Relaxed structures from a DFT study of interstitial H near the interface of SiO2 on the polar faces of GaN

They can include metastable forms and reference structures, such as a clean host or a free molecule. Learned potentials proposed many of the starting structures, and made any amorphous part.

A periodic cell (Ga79H7N75O73Si33, net moment 1 μB), relaxed in r2SCAN:
267
Lattice="11.4786 0 0 -0.4415 11.4701 0 0.483 -0.349 25.1699" pbc="T T T"
N 2.315 8.859 0.403
N 8.461 7.226 0.488
N 5.428 8.046 0.645
N 4.616 11.124 0.607
N 9.39 4.193 0.672
N 6.261 4.888 0.715
N 3.233 5.743 0.689
N 0.124 6.491 0.682
N 1.898 0.469 0.817
N 1.02 3.477 0.825
N 10.723 9.573 0.806
N 7.735 10.368 0.828
N 10.321 1.193 0.883
N 7.21 1.932 0.883
N 4.123 2.731 0.946
Ga 4.072 9.356 1.234
Ga 8.027 5.44 1.262
Ga 1.883 7.061 1.258
Ga 10.268 7.745 1.254
Ga 7.221 8.563 1.337
Ga 1.036 10.103 1.322
Ga 6.787 0.131 1.423
Ga 3.716 0.903 1.363
Ga 8.992 2.445 1.434
Ga 2.771 4.001 1.431
Ga 11.131 4.748 1.352
Ga 5.007 6.198 1.365
Ga 0.57 1.714 1.491
Ga 5.891 3.197 1.521
Ga 9.472 10.899 1.499
N 8.068 5.503 3.236
N 1.906 7.053 3.224
N 10.259 7.782 3.226
N 4.1 9.323 3.199
N 6.764 0.128 3.348
N 3.687 0.896 3.317
N 11.155 4.73 3.299
N 4.996 6.265 3.287
N 7.198 8.544 3.266
N 1.032 10.077 3.264
N 0.592 1.683 3.401
N 8.963 2.444 3.373
N 5.878 3.199 3.423
N 2.776 3.984 3.352
N 9.428 10.851 3.407
Ga 3.224 5.777 3.948
Ga 0.128 6.527 3.908
Ga 8.517 7.264 3.941
Ga 5.424 8.054 3.929
Ga 2.354 8.819 3.932
Ga 1.919 0.384 3.973
Ga 10.299 1.177 4.032
Ga 7.203 1.914 4.021
Ga 4.093 2.688 4.008
Ga 1.008 3.48 3.997
Ga 9.386 4.247 3.965
Ga 6.326 5.005 3.983
Ga 10.752 9.545 3.953
Ga 7.649 10.32 3.988
Ga 4.551 11.087 3.97
N 1.904 0.381 5.909
N 7.184 1.918 5.94
N 4.087 2.693 5.942
N 1.006 3.463 5.917
N 9.381 4.247 5.904
N 6.313 5.005 5.916
N 3.239 5.764 5.879
N 0.137 6.523 5.864
N 8.514 7.277 5.889
N 5.436 8.05 5.876
N 2.36 8.828 5.872
N 10.759 9.556 5.89
N 7.646 10.323 5.922
N 4.554 11.09 5.909
N 10.296 1.165 5.962
Ga 8.95 2.453 6.549
Ga 11.158 4.733 6.54
Ga 1.918 7.041 6.514
Ga 10.28 7.79 6.545
Ga 6.762 0.128 6.581
Ga 3.662 0.89 6.57
Ga 0.606 1.672 6.577
Ga 5.866 3.22 6.567
Ga 2.76 3.996 6.564
Ga 8.062 5.51 6.601
Ga 4.993 6.276 6.584
Ga 7.194 8.545 6.583
Ga 4.122 9.309 6.579
Ga 1.029 10.078 6.587
Ga 9.427 10.818 6.557
N 1.942 7.044 8.427
N 6.772 0.131 8.518
N 3.655 0.89 8.504
N 0.616 1.664 8.522
N 8.932 2.45 8.466
N 5.853 3.227 8.501
N 2.728 4.003 8.493
N 11.151 4.712 8.473
N 4.997 6.273 8.529
N 10.272 7.792 8.486
N 7.202 8.551 8.529
N 4.139 9.306 8.514
N 1.032 10.083 8.544
N 9.449 10.806 8.492
N 8.042 5.504 8.553
Ga 10.277 1.167 9.028
Ga 0.176 6.521 9.011
Ga 7.17 1.939 9.14
Ga 4.059 2.716 9.072
Ga 9.382 4.217 9.143
Ga 1.92 0.385 9.236
Ga 0.987 3.454 9.197
Ga 3.227 5.77 9.184
Ga 8.515 7.283 9.207
Ga 2.374 8.796 9.18
Ga 10.766 9.537 9.216
Ga 7.681 10.334 9.17
Ga 4.551 11.095 9.164
Ga 6.267 4.987 9.253
Ga 5.451 8.04 9.252
N 10.241 1.177 10.901
N 0.234 6.511 10.872
N 3.992 2.752 10.951
N 7.141 1.955 11.079
N 9.367 4.201 11.077
N 3.239 5.755 11.101
N 2.396 8.791 11.085
N 7.748 10.361 11.108
N 4.551 11.138 11.095
N 0.91 3.422 11.212
N 8.527 7.262 11.178
N 5.502 8.036 11.208
N 10.8 9.485 11.242
N 1.935 0.394 11.281
N 6.224 4.947 11.259
Ga 11.119 4.838 11.614
Ga 6.787 0.146 11.681
Ga 3.771 1.017 11.714
Ga 0.446 1.559 11.71
Ga 8.928 2.408 11.677
Ga 5.728 3.111 11.727
Ga 10.364 7.596 11.667
Ga 9.543 10.895 11.684
Ga 2.731 3.997 11.798
Ga 8.024 5.447 11.774
Ga 1.919 7.017 11.781
Ga 7.257 8.608 11.871
Ga 4.136 9.335 11.88
Ga 1.13 10.004 11.909
Ga 4.927 6.293 11.953
O 10.649 6.028 13.073
O 10.964 0.323 13.196
O 4.897 2.057 13.21
H 2.725 3.935 13.324
H 1.702 6.902 13.289
O 6.724 -0.074 13.446
O 8.975 2.018 13.449
O 8.187 5.313 13.57
O 7.441 8.972 13.659
O 1.405 9.743 13.685
O 4.787 6.383 13.793
Si 9.611 5.581 14.25
Si 9.839 0.933 14.265
Si 7.097 10.384 14.383
Si 4.968 2.423 14.808
O 8.518 11.133 14.791
O 6.062 3.64 14.891
Si 2.368 9.498 14.936
O 10.128 4.26 15.004
O 3.129 8.073 14.989
O 3.514 10.662 14.968
Si 3.928 6.678 15.125
O 3.517 2.902 15.342
O 2.825 5.481 15.345
O 9.625 6.835 15.284
O 10.595 1.679 15.488
O 5.436 1.197 15.748
O 0.983 3.507 15.693
O 6.099 10.232 15.673
Si 10.896 3.206 15.948
Si 2.5 4.013 15.929
Si 4.74 11.073 15.944
O 7.376 5.836 16.058
Si 6.781 4.308 16.178
O 1.521 9.61 16.31
Si 8.521 6.947 16.442
O 4.797 6.777 16.544
O 7.908 3.288 16.722
O 8.172 8.523 16.667
O 10.474 9.899 16.868
O 5.634 4.432 17.328
O 10.361 3.346 17.496
O 2.63 4.085 17.524
Si 0.474 9.61 17.498
Si 8.993 9.663 17.486
O 4.266 10.778 17.471
O 8.063 10.974 17.697
Si 5.271 5.929 17.857
O 9.116 6.487 17.882
Si 8.828 3.205 18.058
O 0.506 8.177 18.29
O 0.889 10.791 18.556
O 6.594 6.43 18.711
O 8.573 1.825 18.85
Si 2.741 4.862 18.91
O 4.056 5.816 18.922
Si 4.864 -0.159 18.978
Si 7.984 0.333 19.001
O 9.356 9.211 19.015
O 8.365 4.368 19.105
Si 8.132 5.974 19.064
O 6.391 0.315 19.179
O 3.94 1.159 19.204
O 1.446 5.8 19.189
Si 0.972 7.297 19.564
O 2.882 3.662 19.973
O 4.004 10.076 19.995
Si 1.164 -0.136 20.074
Si 3.116 2.097 20.247
O 2.256 8.038 20.23
O 1.641 1.393 20.31
Si 9.404 10.12 20.36
O 8.115 11.085 20.352
O 8.59 6.625 20.472
O 10.666 11.12 20.507
O 11.226 7.153 20.641
Si 2.837 9.387 20.882
O 1.643 10.445 21.074
Si 9.764 7.384 21.283
O 9.456 8.965 21.482
O 4.015 2.151 21.593
O 5.311 -0.032 22.385
O 3.296 8.919 22.431
Si 4.83 1.457 22.772
O 9.681 6.805 22.831
H 4.688 8.916 22.776
O 5.581 8.945 23.308
O 6.072 2.191 23.527
O 4.929 4.433 23.497
O 11.06 4.593 23.498
O 2.337 5.047 23.526
O 1.15 7.645 23.454
O 9.784 2.216 23.598
O 8.369 4.399 23.597
O 6.985 6.549 23.604
O 1.111 1.171 23.694
O 7.811 -0.271 23.751
O 4.31 6.885 23.752
O 8.174 8.638 23.812
Si 2.287 8.704 23.781
O 1.694 10.213 23.817
O 9.924 10.616 23.805
O 3.681 1.089 23.919
Ga 6.62 3.961 23.947
Ga 0.764 5.893 23.9
Si 8.535 7.062 23.932
Ga 5.627 10.801 23.875
Si 9.8 3.76 24.02
Ga 10.854 0.875 24.087
Si 3.786 5.355 24.071
Si 5.762 7.503 24.091
Si 2.317 0.294 24.235
Si 8.46 10.157 24.239
H 7.674 1.553 25.028
H 1.512 3.075 24.972
H 11.145 9.349 24.961
H 4.668 2.401 25.101

A periodic cell (Ga79H7N75O73Si33, charge -1), relaxed in r2SCAN:
267
Lattice="11.4786 0 0 -0.4415 11.4701 0 0.483 -0.349 25.1699" pbc="T T T"
N 8.438 7.224 0.513
N 2.3 8.836 0.472
N 9.369 4.198 0.704
N 3.223 5.741 0.735
N 0.113 6.487 0.734
N 5.394 7.998 0.749
N 6.238 4.868 0.758
N 10.697 9.569 0.847
N 7.681 10.413 0.793
N 1.885 0.461 0.865
N 10.318 1.213 0.917
N 7.18 1.92 0.88
N 0.999 3.476 0.868
N 4.074 2.712 0.971
N 4.524 11.125 0.994
Ga 7.995 5.445 1.267
Ga 1.88 7.071 1.289
Ga 10.239 7.743 1.259
Ga 7.17 8.597 1.32
Ga 4.067 9.37 1.258
Ga 1.028 10.088 1.331
Ga 6.695 0.117 1.393
Ga 8.954 2.436 1.423
Ga 2.757 4.005 1.446
Ga 11.11 4.745 1.374
Ga 4.998 6.2 1.395
Ga 3.687 0.885 1.459
Ga 0.569 1.701 1.513
Ga 5.852 3.166 1.525
Ga 9.425 10.907 1.469
N 11.13 4.728 3.335
N 8.043 5.504 3.266
N 4.977 6.249 3.342
N 1.878 7.046 3.276
N 10.235 7.779 3.256
N 7.178 8.555 3.286
N 4.067 9.28 3.308
N 1.008 10.075 3.306
N 6.767 0.137 3.396
N 3.626 0.927 3.442
N 0.562 1.684 3.44
N 8.931 2.45 3.388
N 5.847 3.189 3.449
N 2.75 3.99 3.387
N 9.401 10.852 3.41
Ga 0.102 6.527 3.914
Ga 8.487 7.273 3.937
Ga 5.402 8.048 3.946
Ga 10.724 9.55 3.946
Ga 4.53 11.081 3.919
Ga 1.879 0.38 4.01
Ga 10.263 1.177 4.019
Ga 7.176 1.904 4.027
Ga 4.063 2.698 4.043
Ga 0.985 3.478 4.007
Ga 9.357 4.245 3.966
Ga 6.302 4.992 3.989
Ga 3.202 5.779 3.964
Ga 2.33 8.815 3.966
Ga 7.625 10.329 3.989
N 0.982 3.466 5.947
N 9.355 4.247 5.926
N 6.291 5.002 5.946
N 3.213 5.767 5.919
N 0.109 6.525 5.897
N 8.489 7.279 5.913
N 5.419 8.046 5.93
N 2.325 8.829 5.935
N 10.727 9.56 5.913
N 4.531 11.092 5.936
N 1.866 0.381 5.965
N 10.266 1.167 5.98
N 7.159 1.925 5.972
N 4.063 2.708 5.996
N 7.625 10.322 5.955
Ga 8.923 2.455 6.55
Ga 11.13 4.735 6.54
Ga 1.89 7.039 6.524
Ga 10.252 7.795 6.544
Ga 6.735 0.129 6.57
Ga 3.64 0.891 6.559
Ga 0.571 1.677 6.581
Ga 5.846 3.221 6.579
Ga 2.732 4.001 6.577
Ga 8.039 5.513 6.599
Ga 4.971 6.272 6.588
Ga 7.176 8.548 6.588
Ga 4.099 9.318 6.575
Ga 0.992 10.079 6.598
Ga 9.399 10.823 6.559
N 6.751 0.137 8.544
N 3.628 0.9 8.526
N 0.588 1.671 8.545
N 8.908 2.454 8.484
N 5.831 3.229 8.531
N 2.701 4.012 8.523
N 11.124 4.716 8.491
N 1.915 7.043 8.456
N 10.246 7.799 8.508
N 9.42 10.812 8.517
N 8.019 5.51 8.573
N 4.974 6.269 8.56
N 7.184 8.556 8.562
N 4.113 9.313 8.569
N 0.998 10.089 8.581
Ga 10.252 1.174 9.033
Ga 0.144 6.522 9.01
Ga 7.151 1.945 9.145
Ga 4.034 2.727 9.076
Ga 9.357 4.221 9.142
Ga 4.532 11.13 9.136
Ga 1.892 0.398 9.236
Ga 0.96 3.461 9.2
Ga 3.2 5.772 9.198
Ga 8.497 7.284 9.216
Ga 5.445 8.026 9.221
Ga 2.321 8.794 9.157
Ga 10.73 9.543 9.224
Ga 7.658 10.341 9.183
Ga 6.252 4.984 9.255
N 10.216 1.186 10.914
N 0.21 6.525 10.877
N 3.97 2.762 10.965
N 7.112 1.957 11.1
N 9.342 4.208 11.085
N 3.212 5.767 11.125
N 2.357 8.8 11.113
N 7.725 10.368 11.139
N 4.521 11.151 11.131
N 0.885 3.433 11.229
N 8.494 7.272 11.202
N 1.913 0.409 11.302
N 6.204 4.957 11.273
N 5.471 8.05 11.254
N 10.776 9.489 11.274
Ga 4.113 9.34 11.496
Ga 11.092 4.845 11.612
Ga 6.784 0.161 11.719
Ga 3.73 1.048 11.748
Ga 0.42 1.577 11.72
Ga 8.907 2.419 11.683
Ga 5.705 3.121 11.739
Ga 10.336 7.599 11.683
Ga 9.523 10.91 11.698
Ga 2.703 4 11.813
Ga 8.004 5.449 11.787
Ga 1.877 7.001 11.802
Ga 7.255 8.622 11.911
Ga 1.083 10.039 11.934
Ga 4.901 6.265 11.976
O 10.624 6.048 13.065
O 10.958 0.342 13.207
O 4.871 2.059 13.223
H 2.707 3.945 13.339
H 1.653 6.934 13.31
O 6.645 -0.135 13.467
O 8.937 2.011 13.453
O 8.178 5.301 13.58
O 7.375 8.951 13.71
O 1.459 9.801 13.686
O 4.796 6.333 13.808
Si 9.821 0.944 14.271
Si 9.602 5.587 14.252
Si 7.064 10.378 14.428
Si 4.956 2.455 14.82
O 3.197 8.103 14.847
O 8.5 11.13 14.759
O 6.051 3.674 14.862
Si 2.404 9.511 14.943
O 10.152 4.266 14.975
O 3.551 10.674 14.968
Si 3.927 6.685 15.124
O 9.621 6.847 15.271
O 3.511 2.945 15.352
O 2.801 5.515 15.373
O 10.576 1.696 15.49
O 0.982 3.515 15.717
O 6.099 10.278 15.745
O 5.437 1.237 15.756
Si 10.891 3.222 15.955
Si 2.491 4.041 15.97
O 7.339 5.914 16.012
Si 4.73 11.119 16
Si 6.764 4.378 16.139
O 1.585 9.522 16.324
Si 8.51 6.992 16.424
O 4.767 6.837 16.544
O 8.21 8.577 16.637
O 7.909 3.38 16.678
O 10.555 9.87 16.85
O 5.611 4.491 17.28
O 10.339 3.382 17.487
Si 0.537 9.569 17.524
Si 9.067 9.686 17.473
O 4.191 10.859 17.497
O 2.627 4.096 17.558
O 8.196 11.038 17.644
Si 5.254 5.976 17.853
O 9.097 6.51 17.853
Si 8.797 3.263 18.037
O 0.531 8.139 18.308
O 0.964 10.773 18.54
O 6.584 6.48 18.674
O 8.507 1.879 18.792
O 4.054 5.843 18.919
Si 4.893 -0.187 19.047
Si 8.041 0.345 18.953
Si 2.765 4.852 18.964
O 9.39 9.231 19
O 6.463 0.18 19.095
O 8.338 4.416 19.088
Si 8.116 6.026 19.055
O 1.459 5.77 19.246
O 4.072 1.175 19.363
Si 0.979 7.274 19.614
O 2.987 3.661 20.012
O 4.004 9.993 19.954
Si 1.244 -0.125 20.061
O 1.69 1.415 20.265
O 2.241 8.031 20.268
Si 9.472 10.142 20.349
O 8.231 11.173 20.305
Si 3.181 2.098 20.375
O 8.57 6.688 20.442
O 10.743 11.124 20.469
O 11.204 7.117 20.644
Si 2.867 9.361 20.943
O 1.71 10.481 21.073
H 6.603 9.311 21.188
Si 9.753 7.389 21.304
O 9.52 8.99 21.468
O 3.918 2.156 21.8
O 5.505 0.119 21.939
Ga 6.203 10.236 22.344
O 3.283 8.941 22.454
Si 4.934 1.335 22.784
O 9.621 6.753 22.807
O 4.955 4.503 23.51
O 11.051 4.627 23.541
O 1.2 7.604 23.483
O 7.402 11.134 23.458
O 6.066 2.191 23.579
O 9.86 2.236 23.613
O 8.353 4.391 23.633
O 2.352 5.007 23.586
O 1.226 1.161 23.74
O 6.94 6.643 23.659
O 5.612 9.132 23.731
O 4.257 6.939 23.822
Si 2.355 8.667 23.797
O 8.357 8.658 23.81
O 3.862 0.739 23.908
Ga 0.795 5.884 23.948
Si 8.506 7.075 23.943
O 1.629 10.131 23.906
O 9.96 10.665 23.888
Si 9.798 3.774 24.048
Ga 6.6 3.946 23.977
Ga 10.942 0.903 24.114
Si 3.798 5.388 24.107
Si 5.703 7.634 24.15
Si 8.446 10.207 24.189
Si 2.393 0.202 24.265
H 7.584 1.532 25.024
H 1.504 3.067 25.015
H 11.138 9.347 24.999
H 4.635 2.323 25.124

A periodic cell (Ga79H7N75O73Si33, charge -1), relaxed in r2SCAN:
267
Lattice="11.4786 0 0 -0.4415 11.4701 0 0.483 -0.349 25.1699" pbc="T T T"
N 2.32 8.841 0.445
N 8.44 7.217 0.5
N 4.594 11.133 0.624
N 9.38 4.196 0.709
N 3.236 5.743 0.713
N 0.124 6.489 0.729
N 6.245 4.879 0.755
N 10.718 9.569 0.833
N 1.891 0.455 0.856
N 10.319 1.198 0.923
N 7.199 1.928 0.919
N 1.014 3.473 0.863
N 7.729 10.365 0.861
N 4.108 2.722 0.984
N 5.452 8.013 1.007
Ga 10.238 7.739 1.243
Ga 4.143 9.303 1.155
Ga 8.003 5.454 1.268
Ga 1.901 7.069 1.277
Ga 1.049 10.076 1.324
Ga 6.758 0.111 1.408
Ga 3.722 0.878 1.374
Ga 8.977 2.443 1.448
Ga 2.773 4.013 1.442
Ga 11.124 4.747 1.372
Ga 5.02 6.255 1.36
Ga 7.175 8.556 1.365
Ga 0.573 1.706 1.508
Ga 5.88 3.194 1.54
Ga 9.457 10.893 1.506
N 10.258 7.776 3.248
N 11.148 4.727 3.333
N 8.061 5.502 3.269
N 1.904 7.05 3.264
N 7.241 8.558 3.349
N 4.071 9.352 3.259
N 1.019 10.073 3.292
N 6.756 0.124 3.371
N 3.677 0.901 3.354
N 0.588 1.682 3.432
N 8.955 2.444 3.405
N 2.764 3.982 3.38
N 4.981 6.22 3.354
N 9.426 10.857 3.434
N 5.872 3.189 3.457
Ga 5.415 8.055 3.833
Ga 0.127 6.53 3.904
Ga 2.359 8.826 3.939
Ga 10.743 9.541 3.949
Ga 1.914 0.376 3.972
Ga 10.294 1.177 4.032
Ga 7.192 1.901 4.021
Ga 4.084 2.687 4.01
Ga 1.003 3.479 4.003
Ga 9.373 4.249 3.969
Ga 6.314 5 3.994
Ga 3.224 5.773 3.962
Ga 8.517 7.266 3.957
Ga 7.646 10.323 3.998
Ga 4.541 11.078 3.975
N 1.896 0.381 5.934
N 0.999 3.462 5.942
N 9.375 4.244 5.928
N 3.225 5.761 5.918
N 0.129 6.522 5.889
N 8.515 7.27 5.929
N 5.429 8.05 5.885
N 2.346 8.827 5.915
N 10.748 9.556 5.913
N 10.29 1.165 5.986
N 7.178 1.917 5.965
N 4.078 2.696 5.969
N 6.313 4.998 5.951
N 7.642 10.332 5.96
N 4.549 11.097 5.952
Ga 8.943 2.453 6.546
Ga 11.151 4.733 6.535
Ga 1.908 7.039 6.513
Ga 10.275 7.79 6.547
Ga 6.758 0.131 6.583
Ga 3.654 0.894 6.563
Ga 0.598 1.673 6.572
Ga 5.86 3.217 6.565
Ga 2.753 3.997 6.565
Ga 8.058 5.507 6.604
Ga 4.989 6.282 6.559
Ga 7.182 8.543 6.559
Ga 4.122 9.304 6.561
Ga 1.018 10.078 6.58
Ga 9.419 10.819 6.557
N 1.93 7.041 8.448
N 6.768 0.136 8.547
N 3.644 0.899 8.524
N 0.608 1.666 8.538
N 8.925 2.45 8.481
N 5.846 3.223 8.52
N 2.72 4.007 8.512
N 11.143 4.712 8.488
N 4.992 6.269 8.543
N 10.267 7.795 8.508
N 7.201 8.553 8.544
N 9.44 10.808 8.515
N 8.037 5.503 8.576
N 4.13 9.31 8.558
N 1.018 10.089 8.567
Ga 10.271 1.17 9.027
Ga 0.163 6.517 9.01
Ga 7.167 1.945 9.142
Ga 4.051 2.725 9.072
Ga 9.376 4.216 9.14
Ga 2.339 8.792 9.146
Ga 4.547 11.125 9.128
Ga 1.909 0.392 9.232
Ga 0.98 3.458 9.191
Ga 6.265 4.983 9.242
Ga 3.22 5.771 9.181
Ga 8.513 7.282 9.203
Ga 5.464 8.022 9.205
Ga 10.751 9.54 9.215
Ga 7.676 10.334 9.173
N 10.235 1.182 10.91
N 0.227 6.518 10.879
N 3.987 2.757 10.96
N 7.128 1.954 11.096
N 9.359 4.202 11.085
N 3.229 5.763 11.111
N 2.374 8.796 11.103
N 7.742 10.363 11.129
N 4.536 11.148 11.12
N 0.904 3.429 11.223
N 8.512 7.267 11.191
N 5.488 8.046 11.239
N 1.929 0.402 11.301
N 6.217 4.953 11.265
N 10.793 9.484 11.262
Ga 4.131 9.336 11.481
Ga 11.108 4.84 11.614
Ga 6.8 0.155 11.706
Ga 3.747 1.043 11.743
Ga 0.439 1.575 11.707
Ga 8.922 2.413 11.68
Ga 5.721 3.118 11.731
Ga 10.351 7.595 11.673
Ga 9.539 10.903 11.69
Ga 2.722 3.998 11.802
Ga 8.018 5.446 11.775
Ga 1.897 6.996 11.794
Ga 7.272 8.615 11.895
Ga 1.096 10.029 11.926
Ga 4.916 6.266 11.964
O 10.638 6.033 13.072
O 10.951 0.314 13.207
O 4.88 2.047 13.219
H 2.732 3.942 13.328
H 1.686 6.929 13.303
O 8.938 1.992 13.448
O 6.648 -0.155 13.453
O 8.18 5.306 13.57
O 7.401 8.939 13.694
O 1.451 9.763 13.679
O 4.798 6.37 13.796
Si 9.82 0.924 14.268
Si 9.603 5.578 14.251
Si 7.069 10.359 14.412
Si 4.957 2.43 14.817
O 8.49 11.123 14.773
O 6.056 3.644 14.881
O 3.17 8.086 14.915
O 10.129 4.25 14.983
Si 2.379 9.497 14.952
O 3.534 10.654 14.96
Si 3.931 6.675 15.124
O 2.812 5.492 15.334
O 9.621 6.831 15.28
O 3.51 2.918 15.351
O 10.579 1.678 15.484
O 5.433 1.205 15.749
O 0.976 3.503 15.69
O 6.089 10.237 15.715
Si 10.888 3.204 15.946
Si 2.487 4.028 15.941
O 7.364 5.85 16.036
Si 4.729 11.085 15.976
Si 6.774 4.322 16.169
O 1.534 9.559 16.317
Si 8.515 6.953 16.44
O 4.783 6.789 16.541
O 7.901 3.304 16.71
O 8.181 8.531 16.653
O 10.494 9.883 16.853
O 5.618 4.447 17.307
O 10.348 3.353 17.486
O 2.611 4.117 17.528
Si 0.482 9.59 17.517
Si 9.013 9.663 17.485
O 4.216 10.811 17.483
O 8.099 10.987 17.674
Si 5.263 5.939 17.86
O 9.111 6.479 17.868
Si 8.814 3.212 18.056
O 0.49 8.162 18.304
O 0.904 10.791 18.538
O 6.595 6.439 18.686
O 8.563 1.827 18.832
Si 2.736 4.873 18.933
O 4.053 5.827 18.92
Si 4.86 -0.162 19.012
Si 7.997 0.323 18.99
O 9.361 9.207 19.005
O 6.405 0.286 19.132
O 8.351 4.374 19.095
Si 8.131 5.985 19.068
O 1.445 5.808 19.212
O 3.976 1.177 19.261
Si 0.964 7.305 19.604
O 2.899 3.667 19.973
O 4.005 10.065 19.992
Si 1.181 -0.129 20.066
O 2.245 8.067 20.225
O 1.634 1.411 20.273
Si 3.119 2.103 20.294
O 8.129 11.079 20.333
Si 9.419 10.111 20.36
O 8.586 6.642 20.457
O 10.676 11.119 20.471
O 11.212 7.134 20.663
Si 2.854 9.391 20.933
O 1.664 10.478 21.064
Si 9.752 7.367 21.328
O 9.477 8.961 21.473
H 5.557 7.298 21.626
O 3.958 2.173 21.664
O 5.363 0.034 22.345
O 3.276 8.936 22.432
Si 4.831 1.469 22.816
O 9.611 6.768 22.839
Si 5.589 7.468 23.084
O 4.942 4.534 23.462
O 11.046 4.611 23.532
O 1.189 7.606 23.48
O 9.804 2.233 23.622
O 6.022 2.26 23.582
O 8.357 4.398 23.633
O 2.317 4.948 23.606
O 6.92 6.568 23.582
O 5.67 8.945 23.611
O 1.124 1.133 23.722
O 4.159 6.923 23.725
O 7.781 -0.238 23.814
Si 2.364 8.649 23.789
O 8.285 8.66 23.798
Ga 5.594 10.702 23.817
O 9.9 10.651 23.836
Ga 0.782 5.877 23.945
Si 8.443 7.076 23.945
O 1.706 10.158 23.877
O 3.695 1.029 23.95
Ga 6.596 4.029 23.989
Ga 10.858 0.886 24.124
Si 9.79 3.774 24.053
Si 3.766 5.381 24.092
Si 2.324 0.243 24.265
Si 8.431 10.171 24.265
H 1.516 3.084 25.008
H 11.143 9.347 24.987
H 7.65 1.545 25.063
H 4.679 2.388 25.139
